Relaxed structures from a DFT study of CCHCC adsorbed on Cu(111)

They can include metastable forms and reference structures, such as a clean host or a free molecule. Learned potentials proposed many of the starting structures, and made any amorphous part.

A slab (C4Cu64H), relaxed in rev-vdW-DF2 with the first 32 atoms held:
69
Lattice="10.2041 0 0 -5.102 8.837 0 0 0 22.5" pbc="T T F"
Cu 1.276 0.736 6
Cu 3.826 0.736 6
Cu 6.378 0.736 6
Cu 8.929 0.736 6
Cu 0 2.946 6
Cu 2.551 2.946 6
Cu 5.102 2.946 6
Cu 7.653 2.946 6
Cu -1.276 5.155 6
Cu 1.275 5.155 6
Cu 3.826 5.155 6
Cu 6.378 5.155 6
Cu -2.551 7.364 6
Cu 0 7.364 6
Cu 2.551 7.364 6
Cu 5.102 7.364 6
Cu 0 0 8.083
Cu 2.551 0 8.083
Cu 5.102 0 8.083
Cu 7.653 0 8.083
Cu -1.276 2.209 8.083
Cu 1.275 2.209 8.083
Cu 3.826 2.209 8.083
Cu 6.378 2.209 8.083
Cu -2.551 4.418 8.083
Cu 0 4.418 8.083
Cu 2.551 4.418 8.083
Cu 5.102 4.418 8.083
Cu -3.827 6.628 8.083
Cu -1.276 6.628 8.083
Cu 1.276 6.628 8.083
Cu 3.826 6.628 8.083
Cu 5.072 1.477 10.139
Cu 7.635 1.485 10.147
Cu -1.309 3.698 10.138
Cu 1.242 3.706 10.133
Cu 3.8 3.705 10.148
Cu -0.054 5.91 10.123
Cu -1.313 8.113 10.141
Cu 1.242 8.102 10.131
Cu 0.008 1.476 10.198
Cu 2.526 1.494 10.152
Cu 6.343 3.701 10.151
Cu -2.626 5.889 10.19
Cu 2.543 5.903 10.167
Cu 5.084 5.903 10.178
Cu -3.842 8.143 10.192
Cu 3.808 8.119 10.152
Cu 3.813 0.692 12.234
Cu 6.381 0.711 12.185
Cu 8.921 0.762 12.233
Cu 5.107 2.849 12.165
Cu 7.636 2.943 12.193
Cu -0.086 2.991 12.207
Cu 2.42 3.071 12.163
Cu -1.331 5.171 12.21
Cu 1.188 5.233 12.168
Cu -2.591 7.334 12.202
Cu -0.041 7.377 12.198
Cu 2.513 7.409 12.209
Cu 5.08 7.443 12.2
Cu 3.765 5.27 12.256
Cu 6.326 5.166 12.419
Cu 1.273 0.771 12.489
C 2.73 1.62 13.515
C 5.053 4.322 13.641
C 4.12 3.547 14.047
C 3.007 2.713 14.344
H 2.348 2.985 15.179

A slab (C4Cu64H), relaxed in rev-vdW-DF2 with the first 32 atoms held:
69
Lattice="10.2041 0 0 -5.102 8.837 0 0 0 22.5" pbc="T T F"
Cu 1.276 0.736 6
Cu 3.826 0.736 6
Cu 6.378 0.736 6
Cu 8.929 0.736 6
Cu 0 2.946 6
Cu 2.551 2.946 6
Cu 5.102 2.946 6
Cu 7.653 2.946 6
Cu -1.276 5.155 6
Cu 1.275 5.155 6
Cu 3.826 5.155 6
Cu 6.378 5.155 6
Cu -2.551 7.364 6
Cu 0 7.364 6
Cu 2.551 7.364 6
Cu 5.102 7.364 6
Cu 0 0 8.083
Cu 2.551 0 8.083
Cu 5.102 0 8.083
Cu 7.653 0 8.083
Cu -1.276 2.209 8.083
Cu 1.275 2.209 8.083
Cu 3.826 2.209 8.083
Cu 6.378 2.209 8.083
Cu -2.551 4.418 8.083
Cu 0 4.418 8.083
Cu 2.551 4.418 8.083
Cu 5.102 4.418 8.083
Cu -3.827 6.628 8.083
Cu -1.276 6.628 8.083
Cu 1.276 6.628 8.083
Cu 3.826 6.628 8.083
Cu -0.03 1.49 10.132
Cu 2.536 1.479 10.148
Cu 3.803 3.7 10.134
Cu 6.357 3.693 10.141
Cu 2.525 5.905 10.146
Cu 5.074 5.902 10.134
Cu -3.84 8.109 10.148
Cu 5.055 1.476 10.177
Cu 7.636 1.489 10.158
Cu -1.298 3.687 10.159
Cu 1.224 3.683 10.172
Cu -2.578 5.928 10.177
Cu -0.028 5.905 10.151
Cu -1.302 8.115 10.163
Cu 1.25 8.117 10.151
Cu 3.799 8.143 10.171
Cu 1.193 0.784 12.134
Cu 6.345 0.752 12.197
Cu 2.543 3.003 12.168
Cu 5.061 2.972 12.207
Cu 7.576 2.989 12.222
Cu -1.306 5.172 12.197
Cu 1.248 5.174 12.213
Cu 3.791 5.174 12.213
Cu 6.333 5.175 12.206
Cu 5.047 7.341 12.167
Cu 0.011 7.357 12.205
Cu 2.52 7.376 12.213
Cu 3.838 0.746 12.33
Cu 8.836 0.757 12.328
Cu -0.065 3.012 12.332
Cu -2.554 7.347 12.328
C 2.524 0.013 13.624
C -0.154 1.558 13.601
C 1.644 0.513 14.404
C 0.476 1.184 14.773
H 0.134 1.373 15.793

A slab (C4Cu64H), relaxed in rev-vdW-DF2 with the first 32 atoms held:
69
Lattice="10.2041 0 0 -5.102 8.837 0 0 0 22.5" pbc="T T F"
Cu 1.276 0.736 6
Cu 3.826 0.736 6
Cu 6.378 0.736 6
Cu 8.929 0.736 6
Cu 0 2.946 6
Cu 2.551 2.946 6
Cu 5.102 2.946 6
Cu 7.653 2.946 6
Cu -1.276 5.155 6
Cu 1.275 5.155 6
Cu 3.826 5.155 6
Cu 6.378 5.155 6
Cu -2.551 7.364 6
Cu 0 7.364 6
Cu 2.551 7.364 6
Cu 5.102 7.364 6
Cu 0 0 8.083
Cu 2.551 0 8.083
Cu 5.102 0 8.083
Cu 7.653 0 8.083
Cu -1.276 2.209 8.083
Cu 1.275 2.209 8.083
Cu 3.826 2.209 8.083
Cu 6.378 2.209 8.083
Cu -2.551 4.418 8.083
Cu 0 4.418 8.083
Cu 2.551 4.418 8.083
Cu 5.102 4.418 8.083
Cu -3.827 6.628 8.083
Cu -1.276 6.628 8.083
Cu 1.276 6.628 8.083
Cu 3.826 6.628 8.083
Cu 7.623 1.486 10.137
Cu -1.307 3.706 10.145
Cu 3.802 3.69 10.137
Cu -0.037 5.917 10.137
Cu 1.246 8.119 10.132
Cu -0.024 1.491 10.152
Cu 2.535 1.487 10.161
Cu 5.082 1.507 10.157
Cu 1.257 3.698 10.158
Cu 6.341 3.71 10.165
Cu -2.601 5.916 10.17
Cu 2.528 5.899 10.155
Cu 5.064 5.91 10.183
Cu -3.846 8.112 10.16
Cu -1.324 8.105 10.169
Cu 3.822 8.114 10.173
Cu 6.358 0.74 12.205
Cu 1.24 0.798 12.2
Cu 3.812 0.76 12.191
Cu 8.888 0.772 12.212
Cu 2.491 2.945 12.237
Cu 7.644 2.94 12.189
Cu -0.041 2.973 12.217
Cu 3.691 5.146 12.233
Cu -1.301 5.171 12.189
Cu 1.203 5.181 12.204
Cu -0.013 7.388 12.203
Cu 2.511 7.392 12.19
Cu 5.061 2.882 12.291
Cu 6.33 5.119 12.25
Cu -2.523 7.445 12.308
Cu 5.07 7.457 12.264
C 4.832 4.212 13.574
C -3.669 6.799 13.672
C 5.838 6.036 14.407
C 4.97 4.968 14.71
H 4.483 4.802 15.675
